Relaxed structures: Al0.625Ga0.375N/In0.0625Al0.9375N on AlN(10−10)

Each layer is strained to the substrate's lattice, and an alloy is one quasirandom cell.

A superlattice of the two layers (Al50Ga12In2N64), relaxed in r2SCAN:
128
Lattice="9.94 0 0 0 6.204 0 0 0 21.8346" pbc="T T T"
N 0.686 1.535 0.94
Al 3.706 1.55 0.883
N 5.597 1.549 0.885
Ga 8.68 1.545 0.902
N 0.686 4.669 0.94
Al 3.706 4.654 0.883
N 5.597 4.655 0.885
Ga 8.68 4.659 0.902
N 3.116 0 1.77
Al 6.177 0 1.794
Al 1.232 3.102 1.827
N 3.112 3.102 1.764
Al 6.18 3.102 1.787
Al 1.238 0 1.85
N 8.054 0 1.869
N 8.06 3.102 1.859
N 0.646 0 3.636
Ga 3.695 0 3.628
N 5.619 0 3.58
Al 8.7 0 3.63
N 0.648 3.102 3.626
Ga 3.693 3.102 3.624
N 5.619 3.102 3.575
Al 8.7 3.102 3.625
Al 1.21 1.551 4.55
Ga 6.208 1.552 4.549
N 8.149 1.552 4.522
Al 1.21 4.653 4.55
Ga 6.208 4.652 4.549
N 8.149 4.652 4.522
N 3.086 1.552 4.595
N 3.086 4.652 4.595
N 0.689 1.548 6.36
Al 3.699 1.549 6.371
N 5.588 1.55 6.395
Ga 8.692 1.551 6.382
N 0.689 4.656 6.36
Al 3.699 4.655 6.371
N 5.587 4.655 6.395
Ga 8.692 4.653 6.382
Al 1.235 0 7.279
N 3.112 0 7.258
Al 6.18 0 7.282
N 8.059 0 7.341
Al 1.239 3.102 7.257
N 3.115 3.102 7.252
Al 6.177 3.102 7.277
N 8.053 3.102 7.334
N 0.645 3.102 9.03
N 0.649 0 9.079
Ga 3.687 0 9.118
N 5.616 0 9.068
Al 8.7 0 9.111
Ga 3.688 3.102 9.11
N 5.615 3.102 9.061
Al 8.7 3.102 9.099
Al 1.194 1.575 9.98
Ga 6.221 1.554 10.025
N 8.156 1.553 10.019
Al 1.194 4.629 9.98
Ga 6.221 4.65 10.025
N 8.156 4.651 10.019
N 3.079 1.552 10.096
N 3.079 4.652 10.096
N 0.566 1.688 11.729
N 0.566 4.516 11.729
Al 8.648 1.573 11.835
Al 8.648 4.631 11.835
Al 3.753 1.57 11.855
N 5.633 1.565 11.877
Al 3.753 4.634 11.855
N 5.633 4.639 11.877
In 1.233 0 12.73
Al 1.218 3.102 12.729
N 3.34 0 12.78
Al 6.19 0 12.774
N 8.104 0 12.755
N 3.122 3.102 12.771
Al 6.201 3.102 12.789
N 8.075 3.102 12.778
Al 3.758 0 14.601
N 5.644 0 14.591
Al 8.638 0 14.587
N 0.649 3.102 14.553
Al 3.696 3.102 14.578
N 5.591 3.102 14.578
Al 8.681 3.102 14.568
N 0.568 0 14.698
Al 1.215 1.545 15.488
N 3.124 1.547 15.495
Al 6.199 1.56 15.484
N 8.075 1.565 15.476
Al 6.199 4.644 15.484
N 8.075 4.639 15.476
Al 1.215 4.659 15.488
N 3.124 4.657 15.495
N 0.566 1.439 17.225
N 0.566 4.765 17.225
Al 3.757 1.535 17.284
N 5.641 1.541 17.285
Al 8.637 1.536 17.279
Al 3.757 4.669 17.284
N 5.641 4.663 17.285
Al 8.637 4.668 17.279
Al 1.211 0 18.194
N 3.119 0 18.195
Al 6.198 0 18.211
N 8.074 0 18.214
N 3.338 3.102 18.212
Al 6.188 3.102 18.209
N 8.103 3.102 18.211
In 1.227 3.102 18.268
N 0.644 0 20.02
Al 3.695 0 20
N 5.585 0 20.001
Al 8.676 0 19.999
Al 3.763 3.102 20.035
N 5.643 3.102 20.027
Al 8.627 3.102 20.041
N 0.553 3.102 20.246
Al 6.179 1.537 20.922
N 8.058 1.531 20.894
N 3.124 1.554 20.913
N 3.124 4.65 20.913
Al 6.179 4.667 20.922
N 8.058 4.673 20.894
Al 1.226 1.534 20.98
Al 1.226 4.67 20.98
